Relaxed structures: Fm-3m VH2(111) on I-42m Cu2HgSiTe4(001)

15 cells of VH2(111) on 3 of Cu2HgSiTe4(001), with [10-1] along [110]; the film is strained by +1.4% and −2.4% in the plane and +0.3% along its normal. The learned potential PET-MAD placed the film on the substrate, for up to three pairs of terminations. DFT then relaxed up to 6 Å on each side of the interface, with the rest of the substrate held and the rest of the film rigid, and the same atoms of each slab alone.

The interface (24 Cu, 120 H, 12 Hg, 12 Si, 48 Te and 60 V atoms), relaxed in r2SCAN+rVV10:
276
Lattice="6.1213 6.1213 0 -12.2426 6.1213 0 0 0 46.08" pbc="T T F"
Te -1.153 1.529 7.138
Te -4.926 4.625 7.138
Te 1.196 4.625 7.138
Cu -9.184 6.167 7.11
Cu -3.062 6.167 7.11
Cu 3.059 6.167 7.11
Te -7.275 7.65 7.138
Te -1.153 7.65 7.138
Te -4.926 10.746 7.138
Hg -3.068 3.045 8.636
Hg -9.19 9.167 8.636
Hg -3.068 9.167 8.636
Si -6.123 6.12 8.802
Si -0.001 6.12 8.802
Si 6.12 6.12 8.802
Te -7.555 4.707 10.354
Te -1.434 4.707 10.354
Te 4.687 4.707 10.354
Te -10.816 7.532 10.362
Te -4.695 7.532 10.362
Te 1.426 7.532 10.362
Cu -6.121 3.061 11.707
Cu 0 3.061 11.707
Cu -9.182 6.121 11.707
Cu -3.061 6.121 11.707
Cu 3.061 6.121 11.707
Cu -6.121 9.182 11.707
Te -1.658 1.659 13.058
Te -4.463 4.463 13.058
Te 1.659 4.463 13.058
Te -7.78 7.78 13.058
Te -1.658 7.78 13.058
Te -4.463 10.584 13.058
Hg 0 0 14.656
Si -3.061 3.061 14.656
Si 3.061 3.061 14.656
Hg -6.121 6.121 14.656
Hg 0 6.121 14.656
Si -3.061 9.182 14.656
Te 1.659 1.659 16.253
Te -7.78 4.463 16.253
Te -1.658 4.463 16.253
Te 4.463 4.463 16.253
Te -4.463 7.78 16.253
Te 1.659 7.78 16.253
Cu -6.121 3.061 17.604
Cu 0 3.061 17.604
Cu -9.182 6.121 17.604
Cu -3.061 6.121 17.604
Cu 3.061 6.121 17.604
Cu -6.121 9.182 17.604
Te -1.402 1.402 18.955
Te -4.719 4.719 18.955
Te 1.402 4.719 18.955
Te -7.523 7.523 18.955
Te -1.402 7.523 18.955
Te -4.719 10.84 18.955
Si 0 0 20.552
Hg -3.061 3.061 20.552
Hg 3.061 3.061 20.552
Si -6.121 6.121 20.552
Si 0 6.121 20.552
Hg -3.061 9.182 20.552
Te 1.402 1.402 22.15
Te -7.523 4.719 22.15
Te -1.402 4.719 22.15
Te 4.719 4.719 22.15
Te -4.719 7.523 22.15
Te 1.402 7.523 22.15
Cu -6.121 3.061 23.501
Cu 0 3.061 23.501
Cu -9.182 6.121 23.501
Cu -3.061 6.121 23.501
Cu 3.061 6.121 23.501
Cu -6.121 9.182 23.501
Te 1.607 4.479 24.8
Te -1.624 7.763 24.839
Te -4.503 10.631 24.822
Te -1.613 1.601 24.858
Te -4.494 4.516 24.851
Te -7.72 7.737 24.866
Si 2.937 2.95 26.329
Si -2.92 9.34 26.343
Si -3.043 3.074 26.366
Hg 0.025 6.118 26.529
Hg -5.826 6.323 26.649
Hg -6.292 12.049 26.601
Te -1.73 4.492 28.043
Te -7.819 4.775 27.963
Te -10.554 7.556 27.97
Te 1.725 7.814 28.032
Te 3.891 4.501 28.086
Te -4.347 8.237 28.147
Cu -5.949 10.164 28.744
Cu -6.011 3.372 28.921
Cu -0.043 2.917 29.111
H -0.479 1.41 30.317
H -5.74 10.769 30.32
H 1.611 3.504 30.352
H -4.159 5.011 30.386
H -7.001 5.912 30.427
H 0.738 6.27 30.39
H -2.083 7.05 30.373
H -2.978 9.925 30.446
H -3.227 2.241 30.512
H 3.662 5.572 30.5
H -9.794 6.621 30.487
H -7.743 8.655 30.452
H -0.07 9.079 30.511
H -1.22 4.253 30.631
H -5.053 7.822 30.563
V 1.225 1.796 31.061
V 3.301 3.847 31.098
V -7.42 4.231 31.099
V -3.339 8.245 31.12
V -4.499 3.392 31.21
V 0.427 4.666 31.244
V -2.498 5.426 31.179
V 5.328 5.884 31.198
V -5.388 6.186 31.248
V 2.4 6.726 31.195
V -0.481 7.426 31.24
V -4.154 11.136 31.23
V -1.618 2.601 31.266
V -8.188 7.062 31.273
V -6.157 9.104 31.263
H -5.775 4.539 31.744
H 2.09 5.047 31.715
H -8.608 5.402 31.746
H -11.409 6.286 31.717
H -3.72 6.612 31.722
H 1.169 7.881 31.739
H -9.391 8.322 31.7
H -1.684 8.685 31.705
H -4.505 9.474 31.739
H -7.326 10.36 31.727
H 0.061 2.982 31.773
H -2.858 3.791 31.771
H -0.844 5.799 31.772
H 4.091 7.063 31.762
H -6.539 7.445 31.801
H 1.193 1.785 32.884
H 3.232 3.837 32.898
H -7.4 4.226 32.902
H -2.489 5.457 32.949
H 5.261 5.878 32.948
H -3.317 8.309 32.91
H -1.666 2.614 33.004
H -4.539 3.416 32.963
H 0.367 4.639 32.981
H -5.354 6.271 32.982
H 2.41 6.692 32.952
H -8.212 7.092 33.003
H -0.459 7.503 32.972
H -6.167 9.129 32.999
H -4.127 11.171 32.968
V -5.749 4.622 33.548
V 2.02 5.032 33.536
V -11.455 6.266 33.542
V -3.692 6.668 33.542
V -9.416 8.313 33.532
V -1.67 8.708 33.534
V -7.374 10.344 33.548
V -0.012 2.984 33.559
V -2.886 3.818 33.571
V -8.591 5.436 33.557
V -0.842 5.853 33.57
V 4.057 7.083 33.566
V -6.559 7.477 33.587
V 1.197 7.889 33.559
V -4.51 9.52 33.554
H -0.418 1.348 34.164
H -3.283 2.172 34.168
H 1.627 3.398 34.154
H -1.231 4.205 34.166
H -4.107 5.032 34.164
H 3.658 5.435 34.153
H -6.955 5.83 34.169
H 0.807 6.245 34.168
H -9.81 6.664 34.157
H -2.056 7.073 34.162
H -4.905 7.878 34.162
H -7.778 8.706 34.166
H -0.027 9.101 34.156
H -2.871 9.917 34.154
H -5.729 10.743 34.167
H -0.053 3.023 35.37
H -2.91 3.839 35.37
H -5.767 4.655 35.37
H 1.987 5.063 35.37
H -8.623 5.471 35.37
H -0.87 5.879 35.37
H -11.48 6.287 35.37
H -3.726 6.695 35.37
H 4.028 7.104 35.37
H -6.583 7.511 35.37
H 1.171 7.92 35.37
H -9.439 8.328 35.37
H -1.686 8.736 35.37
H -4.542 9.552 35.37
H -7.399 10.368 35.37
V -0.448 1.378 35.971
V -3.305 2.194 35.971
V 1.593 3.418 35.971
V -1.264 4.234 35.971
V -4.121 5.051 35.971
V 3.633 5.459 35.971
V -6.977 5.867 35.971
V 0.776 6.275 35.971
V -9.834 6.683 35.971
V -2.08 7.091 35.971
V -4.937 7.907 35.971
V -7.793 8.723 35.971
V -0.04 9.131 35.971
V -2.896 9.948 35.971
V -5.753 10.764 35.971
H 1.201 1.769 36.587
H -1.656 2.585 36.587
H -4.512 3.401 36.587
H 3.241 3.809 36.587
H -7.369 4.217 36.587
H 0.385 4.625 36.587
H -2.472 5.442 36.587
H 5.282 5.85 36.587
H -5.329 6.258 36.587
H 2.425 6.666 36.587
H -8.185 7.074 36.587
H -0.432 7.482 36.587
H -3.288 8.298 36.587
H -6.145 9.114 36.587
H -4.104 11.155 36.587
H -0.447 1.369 37.793
H -3.304 2.186 37.793
H 1.593 3.41 37.793
H -1.264 4.226 37.793
H -4.12 5.042 37.793
H 3.634 5.45 37.793
H -6.977 5.858 37.793
H 0.777 6.266 37.793
H -9.833 6.675 37.793
H -2.08 7.083 37.793
H -4.936 7.899 37.793
H -7.793 8.715 37.793
H -0.039 9.123 37.793
H -2.896 9.939 37.793
H -5.752 10.755 37.793
V 1.207 1.759 38.331
V -1.65 2.575 38.331
V -4.507 3.391 38.331
V 3.247 3.8 38.331
V -7.363 4.208 38.331
V 0.39 4.616 38.331
V -2.466 5.432 38.331
V 5.287 5.84 38.331
V -5.323 6.248 38.331
V 2.431 6.656 38.331
V -8.18 7.064 38.331
V -0.426 7.472 38.331
V -3.282 8.288 38.331
V -6.139 9.105 38.331
V -4.099 11.145 38.331
H -0.013 2.979 39.113
H -2.87 3.796 39.113
H -5.727 4.612 39.113
H 2.027 5.02 39.113
H -8.583 5.428 39.113
H -0.83 5.836 39.113
H -11.44 6.244 39.113
H -3.686 6.652 39.113
H 4.067 7.06 39.113
H -6.543 7.468 39.113
H 1.211 7.876 39.113
H -9.399 8.284 39.113
H -1.646 8.693 39.113
H -4.502 9.509 39.113
H -7.359 10.325 39.113

The strained slab of Fm-3m VH2(111) alone (120 H and 60 V atoms), relaxed in r2SCAN+rVV10:
180
Lattice="6.1213 6.1213 0 -12.2426 6.1213 0 0 0 22.4" pbc="T T F"
H -0.447 1.389 6.803
H -3.304 2.205 6.803
H 1.593 3.429 6.803
H -1.264 4.245 6.803
H -4.12 5.062 6.803
H 3.634 5.47 6.803
H -6.977 5.878 6.803
H 0.777 6.286 6.803
H -9.833 6.694 6.803
H -2.08 7.102 6.803
H -4.936 7.918 6.803
H -7.793 8.735 6.803
H -0.039 9.143 6.803
H -2.896 9.959 6.803
H -5.752 10.775 6.803
V 1.196 1.786 7.633
V -1.661 2.602 7.632
V -4.517 3.418 7.633
V 3.236 3.826 7.633
V -7.374 4.234 7.633
V 0.379 4.642 7.633
V -2.478 5.458 7.633
V 5.276 5.866 7.633
V -5.334 6.275 7.633
V 2.42 6.683 7.633
V -8.191 7.091 7.633
V -0.437 7.499 7.633
V -3.293 8.315 7.633
V -6.15 9.131 7.633
V -4.11 11.172 7.633
H -0.008 2.99 8.17
H -2.865 3.806 8.17
H -5.721 4.622 8.17
H 2.032 5.03 8.17
H -8.578 5.438 8.17
H -0.825 5.846 8.17
H -11.435 6.254 8.17
H -3.681 6.663 8.17
H 4.073 7.07 8.17
H -6.538 7.479 8.17
H 1.216 7.887 8.17
H -9.394 8.295 8.17
H -1.64 8.703 8.17
H -4.497 9.519 8.17
H -7.354 10.335 8.17
H 1.186 1.796 9.381
H -1.67 2.612 9.381
H -4.527 3.428 9.381
H 3.227 3.836 9.381
H -7.383 4.244 9.381
H 0.37 4.653 9.381
H -2.487 5.469 9.381
H 5.267 5.877 9.381
H -5.343 6.285 9.381
H 2.411 6.693 9.381
H -8.2 7.101 9.381
H -0.446 7.509 9.381
H -3.303 8.325 9.381
H -6.159 9.142 9.381
H -4.119 11.182 9.381
V -0.02 3.002 9.99
V -2.876 3.819 9.99
V -5.733 4.635 9.99
V 2.021 5.043 9.99
V -8.589 5.451 9.99
V -0.836 5.859 9.99
V -11.446 6.267 9.99
V -3.692 6.675 9.99
V 4.061 7.083 9.99
V -6.549 7.491 9.99
V 1.205 7.899 9.99
V -9.406 8.307 9.99
V -1.652 8.716 9.99
V -4.508 9.532 9.99
V -7.365 10.348 9.99
H -0.415 1.359 10.596
H -3.272 2.175 10.596
H 1.625 3.399 10.596
H -1.231 4.215 10.596
H -4.088 5.032 10.596
H 3.666 5.439 10.596
H -6.944 5.848 10.596
H 0.809 6.256 10.596
H -9.801 6.664 10.596
H -2.047 7.072 10.596
H -4.904 7.888 10.596
H -7.761 8.704 10.596
H -0.007 9.112 10.596
H -2.863 9.928 10.596
H -5.72 10.745 10.596
H -0.039 3.025 11.804
H -2.896 3.841 11.804
H -5.752 4.657 11.804
H 2.001 5.065 11.804
H -8.609 5.473 11.804
H -0.855 5.881 11.804
H -11.466 6.289 11.804
H -3.712 6.697 11.804
H 4.042 7.106 11.804
H -6.569 7.514 11.804
H 1.185 7.922 11.804
H -9.425 8.33 11.804
H -1.671 8.738 11.804
H -4.528 9.554 11.804
H -7.385 10.37 11.804
V -0.434 1.38 12.405
V -3.29 2.196 12.405
V 1.607 3.42 12.405
V -1.25 4.237 12.405
V -4.106 5.053 12.405
V 3.647 5.461 12.405
V -6.963 5.869 12.405
V 0.79 6.277 12.405
V -9.82 6.685 12.405
V -2.066 7.093 12.405
V -4.923 7.909 12.405
V -7.779 8.726 12.405
V -0.026 9.133 12.405
V -2.882 9.95 12.405
V -5.739 10.766 12.405
H 1.215 1.771 13.021
H -1.641 2.587 13.021
H -4.498 3.403 13.021
H 3.256 3.811 13.021
H -7.355 4.219 13.021
H 0.399 4.628 13.021
H -2.458 5.444 13.021
H 5.296 5.852 13.021
H -5.314 6.26 13.021
H 2.439 6.668 13.021
H -8.171 7.076 13.021
H -0.417 7.484 13.021
H -3.274 8.3 13.021
H -6.13 9.116 13.021
H -4.09 11.157 13.021
H -0.433 1.372 14.227
H -3.29 2.188 14.227
H 1.607 3.412 14.227
H -1.249 4.228 14.227
H -4.106 5.044 14.227
H 3.648 5.452 14.227
H -6.962 5.861 14.227
H 0.791 6.269 14.227
H -9.819 6.677 14.227
H -2.065 7.085 14.227
H -4.922 7.901 14.227
H -7.779 8.717 14.227
H -0.025 9.125 14.227
H -2.882 9.941 14.227
H -5.738 10.758 14.227
V 1.221 1.761 14.764
V -1.636 2.577 14.764
V -4.492 3.393 14.764
V 3.261 3.802 14.764
V -7.349 4.21 14.764
V 0.405 4.618 14.764
V -2.452 5.434 14.764
V 5.301 5.842 14.764
V -5.309 6.25 14.764
V 2.445 6.658 14.764
V -8.165 7.066 14.764
V -0.412 7.474 14.764
V -3.268 8.29 14.764
V -6.125 9.107 14.764
V -4.085 11.147 14.764
H 0.001 2.981 15.546
H -2.856 3.798 15.546
H -5.713 4.614 15.546
H 2.041 5.022 15.546
H -8.569 5.43 15.546
H -0.815 5.838 15.546
H -11.426 6.246 15.546
H -3.672 6.654 15.546
H 4.082 7.062 15.546
H -6.529 7.47 15.546
H 1.225 7.878 15.546
H -9.385 8.287 15.546
H -1.632 8.695 15.546
H -4.488 9.511 15.546
H -7.345 10.327 15.546
